Relaxed surfaces of HgHfO3 (R-3c)

Miller indices refer to the conventional cell with roughly a = 5.6 Å, c = 14.3 Å. A slab's termination, or an adsorbate's site, needn't be the most stable one. Unless it was free, the lattice is the bulk crystal's, which may come from another functional.

A (10-14) slab with OH added as an adsorbate (1 H, 12 Hf, 12 Hg and 37 O atoms, net moment 1 μB), relaxed in r2SCAN with the first 36 atoms held:
62
Lattice="8.055 0 0 0 11.1887 0 0 0 23.0893" pbc="T T F"
O 4.256 0.959 6.35
O 0.229 4.633 6.35
O 4.809 6.685 6.337
O 0.781 10.096 6.337
Hg 6.522 5.678 6.404
Hg 2.494 11.102 6.404
O 2.055 2.544 7.079
O 6.082 3.047 7.079
O 2.273 7.839 7.244
O 6.301 8.941 7.244
Hg 6.034 0.005 7.297
Hg 2.006 5.587 7.297
Hf 4.125 2.723 7.465
Hf 0.097 2.869 7.465
Hf 4.295 8.214 7.51
Hf 0.267 8.566 7.51
O 7.686 1.071 8.432
O 3.658 4.52 8.432
O 7.954 6.759 8.504
O 3.927 10.021 8.504
O 4.423 1.746 9.149
O 0.395 3.846 9.149
O 4.532 7.314 9.227
O 0.504 9.466 9.227
O 2.013 0.527 10.196
Hg 1.975 2.705 10.224
Hg 6.003 2.887 10.224
O 6.041 5.065 10.196
Hf 0.015 5.593 10.24
Hf 4.042 5.593 10.24
Hf 0.015 11.187 10.24
Hf 4.042 11.187 10.24
O 2.044 6.122 10.285
Hg 2.082 8.299 10.257
Hg 6.109 8.482 10.257
O 6.071 10.659 10.285
O 7.59 1.736 11.277
O 3.547 3.864 11.283
O 7.686 7.335 11.308
O 3.614 9.486 11.372
O 4.243 1.199 11.97
O 0.235 4.418 11.966
O 4.336 6.717 11.973
O 0.393 10.149 12.066
Hf 3.758 2.885 12.935
Hf 7.873 2.691 12.958
Hf 7.939 8.293 12.982
Hf 4.008 8.376 13.08
Hg 2.043 11.003 13.188
O 1.809 2.243 13.275
O 5.806 3.466 13.35
O 6.052 8.836 13.274
O 1.952 8.128 13.399
Hg 5.501 5.474 13.903
Hg 1.557 5.627 14.034
Hg 5.549 0.131 14.094
O 7.213 1.215 14.147
O 3.239 4.494 14.164
O 7.789 6.584 14.158
O 3.806 10.254 14.172
O 4.577 7.142 14.839
H 5.271 7.609 15.32

A (10-14) slab with OH added as an adsorbate (1 H, 12 Hf, 12 Hg and 37 O atoms, net moment 1 μB), relaxed in r2SCAN with the first 36 atoms held:
62
Lattice="8.055 0 0 0 11.1887 0 0 0 23.0893" pbc="T T F"
O 4.256 0.959 6.35
O 0.229 4.633 6.35
O 4.809 6.685 6.337
O 0.781 10.096 6.337
Hg 6.522 5.678 6.404
Hg 2.494 11.102 6.404
O 2.055 2.544 7.079
O 6.082 3.047 7.079
O 2.273 7.839 7.244
O 6.301 8.941 7.244
Hg 6.034 0.005 7.297
Hg 2.006 5.587 7.297
Hf 4.125 2.723 7.465
Hf 0.097 2.869 7.465
Hf 4.295 8.214 7.51
Hf 0.267 8.566 7.51
O 7.686 1.071 8.432
O 3.658 4.52 8.432
O 7.954 6.759 8.504
O 3.927 10.021 8.504
O 4.423 1.746 9.149
O 0.395 3.846 9.149
O 4.532 7.314 9.227
O 0.504 9.466 9.227
O 2.013 0.527 10.196
Hg 1.975 2.705 10.224
Hg 6.003 2.887 10.224
O 6.041 5.065 10.196
Hf 0.015 5.593 10.24
Hf 4.042 5.593 10.24
Hf 0.015 11.187 10.24
Hf 4.042 11.187 10.24
O 2.044 6.122 10.285
Hg 2.082 8.299 10.257
Hg 6.109 8.482 10.257
O 6.071 10.659 10.285
O 7.559 1.715 11.269
O 3.542 3.876 11.284
O 7.704 7.346 11.334
O 3.599 9.479 11.39
O 4.381 6.771 11.942
O 4.25 1.192 11.951
O 0.218 4.398 11.993
O 0.333 10.202 12.077
Hf 3.793 2.901 12.947
Hf 7.865 2.619 12.957
Hf 7.925 8.341 13.003
O 1.82 2.037 13.19
Hf 4.082 8.403 13.151
Hg 2.049 10.915 13.192
O 5.812 3.398 13.266
O 6.05 8.868 13.302
O 1.933 8.514 13.493
Hg 5.797 5.568 13.552
Hg 1.469 5.487 14.047
Hg 5.582 0.209 14.138
O 7.86 6.641 14.121
O 7.293 1.193 14.223
O 3.115 4.379 14.166
O 3.86 10.327 14.191
O 4.43 7.047 14.718
H 3.829 6.383 15.073

A (10-14) slab (12 Hf, 12 Hg and 36 O atoms), relaxed in r2SCAN with the first 36 atoms held:
60
Lattice="8.055 0 0 0 11.1887 0 0 0 23.0893" pbc="T T F"
O 4.256 0.959 6.35
O 0.229 4.633 6.35
O 4.809 6.685 6.337
O 0.781 10.096 6.337
Hg 6.522 5.678 6.404
Hg 2.494 11.102 6.404
O 2.055 2.544 7.079
O 6.082 3.047 7.079
O 2.273 7.839 7.244
O 6.301 8.941 7.244
Hg 6.034 0.005 7.297
Hg 2.006 5.587 7.297
Hf 4.125 2.723 7.465
Hf 0.097 2.869 7.465
Hf 4.295 8.214 7.51
Hf 0.267 8.566 7.51
O 7.686 1.071 8.432
O 3.658 4.52 8.432
O 7.954 6.759 8.504
O 3.927 10.021 8.504
O 4.423 1.746 9.149
O 0.395 3.846 9.149
O 4.532 7.314 9.227
O 0.504 9.466 9.227
O 2.013 0.527 10.196
Hg 1.975 2.705 10.224
Hg 6.003 2.887 10.224
O 6.041 5.065 10.196
Hf 0.015 5.593 10.24
Hf 4.042 5.593 10.24
Hf 0.015 11.187 10.24
Hf 4.042 11.187 10.24
O 2.044 6.122 10.285
Hg 2.082 8.299 10.257
Hg 6.109 8.482 10.257
O 6.071 10.659 10.285
O 7.582 1.721 11.253
O 3.554 3.87 11.253
O 7.688 7.339 11.332
O 3.662 9.44 11.331
O 4.157 1.162 11.98
O 0.128 4.429 11.979
O 4.424 6.667 12.048
O 0.396 10.113 12.049
Hf 7.819 2.621 12.972
Hf 3.791 2.97 12.971
Hf 7.986 8.315 13.016
Hf 3.959 8.465 13.015
O 1.784 2.243 13.24
O 5.812 3.346 13.238
Hg 6.074 5.599 13.182
Hg 2.047 11.178 13.181
O 2.002 8.139 13.403
O 6.03 8.641 13.402
Hg 5.59 0.085 14.078
O 7.301 1.092 14.143
O 3.276 4.5 14.142
Hg 1.562 5.505 14.077
O 7.855 6.549 14.131
O 3.828 10.229 14.131

A (10-14) slab with OH added as an adsorbate (1 H, 12 Hf, 12 Hg and 37 O atoms, net moment 1 μB), relaxed in HSE06+D4 with the first 36 atoms held:
62
Lattice="8.055 0 0 0 11.1887 0 0 0 23.0893" pbc="T T F"
O 4.256 0.959 6.35
O 0.229 4.633 6.35
O 4.809 6.685 6.337
O 0.781 10.096 6.337
Hg 6.522 5.678 6.404
Hg 2.494 11.102 6.404
O 2.055 2.544 7.079
O 6.082 3.047 7.079
O 2.273 7.839 7.244
O 6.301 8.941 7.244
Hg 6.034 0.005 7.297
Hg 2.006 5.587 7.297
Hf 4.125 2.723 7.465
Hf 0.097 2.869 7.465
Hf 4.295 8.214 7.51
Hf 0.267 8.566 7.51
O 7.686 1.071 8.432
O 3.658 4.52 8.432
O 7.954 6.759 8.504
O 3.927 10.021 8.504
O 4.423 1.746 9.149
O 0.395 3.846 9.149
O 4.532 7.314 9.227
O 0.504 9.466 9.227
O 2.013 0.527 10.196
Hg 1.975 2.705 10.224
Hg 6.003 2.887 10.224
O 6.041 5.065 10.196
Hf 0.015 5.593 10.24
Hf 4.042 5.593 10.24
Hf 0.015 11.187 10.24
Hf 4.042 11.187 10.24
O 2.044 6.122 10.285
Hg 2.082 8.299 10.257
Hg 6.109 8.482 10.257
O 6.071 10.659 10.285
O 7.606 1.746 11.24
O 3.533 3.861 11.212
O 7.662 7.347 11.312
O 3.628 9.422 11.34
O 4.164 1.146 11.978
O 0.128 4.471 11.983
O 4.453 6.647 12.041
O 0.454 10.07 12.053
Hf 3.739 2.977 12.927
Hf 7.925 8.326 12.971
Hf 3.959 8.406 12.981
Hg 2.069 -0.001 13.136
Hf 7.807 2.66 13.069
O 1.801 2.163 13.163
O 5.749 3.344 13.173
Hg 6.082 5.514 13.186
O 5.987 8.666 13.316
O 1.979 7.85 13.385
Hg 5.519 0.044 14.014
O 3.183 4.551 14.038
Hg 1.461 5.599 13.984
O 7.218 1.052 14.078
O 7.731 6.634 14.126
O 3.765 10.148 14.103
O 0.274 3.873 14.813
H 0.868 3.417 15.416

A (10-14) slab with OH added as an adsorbate (1 H, 12 Hf, 12 Hg and 37 O atoms, net moment 1 μB), relaxed in HSE06+D4 with the first 36 atoms held:
62
Lattice="8.055 0 0 0 11.1887 0 0 0 23.0893" pbc="T T F"
O 4.256 0.959 6.35
O 0.229 4.633 6.35
O 4.809 6.685 6.337
O 0.781 10.096 6.337
Hg 6.522 5.678 6.404
Hg 2.494 11.102 6.404
O 2.055 2.544 7.079
O 6.082 3.047 7.079
O 2.273 7.839 7.244
O 6.301 8.941 7.244
Hg 6.034 0.005 7.297
Hg 2.006 5.587 7.297
Hf 4.125 2.723 7.465
Hf 0.097 2.869 7.465
Hf 4.295 8.214 7.51
Hf 0.267 8.566 7.51
O 7.686 1.071 8.432
O 3.658 4.52 8.432
O 7.954 6.759 8.504
O 3.927 10.021 8.504
O 4.423 1.746 9.149
O 0.395 3.846 9.149
O 4.532 7.314 9.227
O 0.504 9.466 9.227
O 2.013 0.527 10.196
Hg 1.975 2.705 10.224
Hg 6.003 2.887 10.224
O 6.041 5.065 10.196
Hf 0.015 5.593 10.24
Hf 4.042 5.593 10.24
Hf 0.015 11.187 10.24
Hf 4.042 11.187 10.24
O 2.044 6.122 10.285
Hg 2.082 8.299 10.257
Hg 6.109 8.482 10.257
O 6.071 10.659 10.285
O 7.588 1.761 11.256
O 3.527 3.86 11.268
O 7.681 7.351 11.296
O 3.613 9.464 11.343
O 4.183 1.168 11.989
O 0.122 4.48 12.028
O 4.395 6.675 11.972
O 0.381 10.238 12.089
Hf 3.796 2.868 12.897
Hf 7.943 8.363 12.944
Hf 7.808 2.672 12.969
Hf 3.987 8.338 13.116
O 6.028 8.843 13.217
Hg 2.08 10.937 13.156
O 1.792 2.356 13.278
O 5.737 3.444 13.272
O 1.928 8.145 13.285
Hg 5.914 5.648 13.421
Hg 1.421 5.655 14.04
Hg 5.57 0.085 14.082
O 7.216 1.189 14.137
O 7.739 6.712 14.172
O 3.807 10.239 14.158
O 2.892 4.273 14.26
O 4.322 6.958 14.677
H 4.653 7.215 15.537

A (10-14) slab (12 Hf, 12 Hg and 36 O atoms), relaxed in HSE06+D4 with the first 36 atoms held:
60
Lattice="8.055 0 0 0 11.1887 0 0 0 23.0893" pbc="T T F"
O 4.256 0.959 6.35
O 0.229 4.633 6.35
O 4.809 6.685 6.337
O 0.781 10.096 6.337
Hg 6.522 5.678 6.404
Hg 2.494 11.102 6.404
O 2.055 2.544 7.079
O 6.082 3.047 7.079
O 2.273 7.839 7.244
O 6.301 8.941 7.244
Hg 6.034 0.005 7.297
Hg 2.006 5.587 7.297
Hf 4.125 2.723 7.465
Hf 0.097 2.869 7.465
Hf 4.295 8.214 7.51
Hf 0.267 8.566 7.51
O 7.686 1.071 8.432
O 3.658 4.52 8.432
O 7.954 6.759 8.504
O 3.927 10.021 8.504
O 4.423 1.746 9.149
O 0.395 3.846 9.149
O 4.532 7.314 9.227
O 0.504 9.466 9.227
O 2.013 0.527 10.196
Hg 1.975 2.705 10.224
Hg 6.003 2.887 10.224
O 6.041 5.065 10.196
Hf 0.015 5.593 10.24
Hf 4.042 5.593 10.24
Hf 0.015 11.187 10.24
Hf 4.042 11.187 10.24
O 2.044 6.122 10.285
Hg 2.082 8.299 10.257
Hg 6.109 8.482 10.257
O 6.071 10.659 10.285
O 7.561 1.725 11.235
O 3.534 3.867 11.235
O 7.68 7.349 11.311
O 3.652 9.431 11.311
O 4.145 1.164 11.974
O 0.117 4.428 11.974
O 4.429 6.657 12.048
O 0.401 10.124 12.048
Hf 7.792 2.614 12.954
Hf 3.765 2.978 12.954
Hf 7.979 8.318 12.995
Hf 3.952 8.462 12.995
Hg 6.078 5.593 13.142
Hg 2.05 11.187 13.142
O 1.758 2.224 13.197
O 5.785 3.368 13.197
O 1.995 8.125 13.362
O 6.022 8.655 13.362
Hg 5.563 0.074 14.052
O 7.245 1.111 14.127
O 3.217 4.48 14.127
Hg 1.535 5.518 14.052
O 7.834 6.555 14.094
O 3.806 10.225 14.094
